Relaxed crystal structures

P2O5 (I213), relaxed in r2SCAN:
{"group": "I2_13", "cell": {"a": 7.865}, "sites": [["P", "8a", 0.165, 0.165, 0.165], ["O", "8a", 0.2708, 0.2708, 0.2708], ["O", "12b", 0.0856, 0, 0.25]]}

BeP2O6 (C2), relaxed in r2SCAN:
{"group": "C2", "cell": {"a": 11.003, "b": 8.516, "c": 6.865, "beta": 111.68}, "sites": [["Be", "4c", 0.2002, -0.097, 0.1129], ["P", "4c", 0.1033, 0.1964, -0.086], ["P", "4c", -0.0089, -0.0954, -0.2853], ["O", "4c", 0.0137, 0.0916, -0.2801], ["O", "4c", 0.1012, -0.1682, -0.1109], ["O", "4c", 0.195, 0.0923, 0.0765], ["O", "2a", 0, 0.2723, 0], ["O", "4c", -0.1443, -0.1295, -0.2977], ["O", "2b", 0, -0.1458, 0.5], ["O", "4c", 0.1576, 0.3282, -0.1696]]}
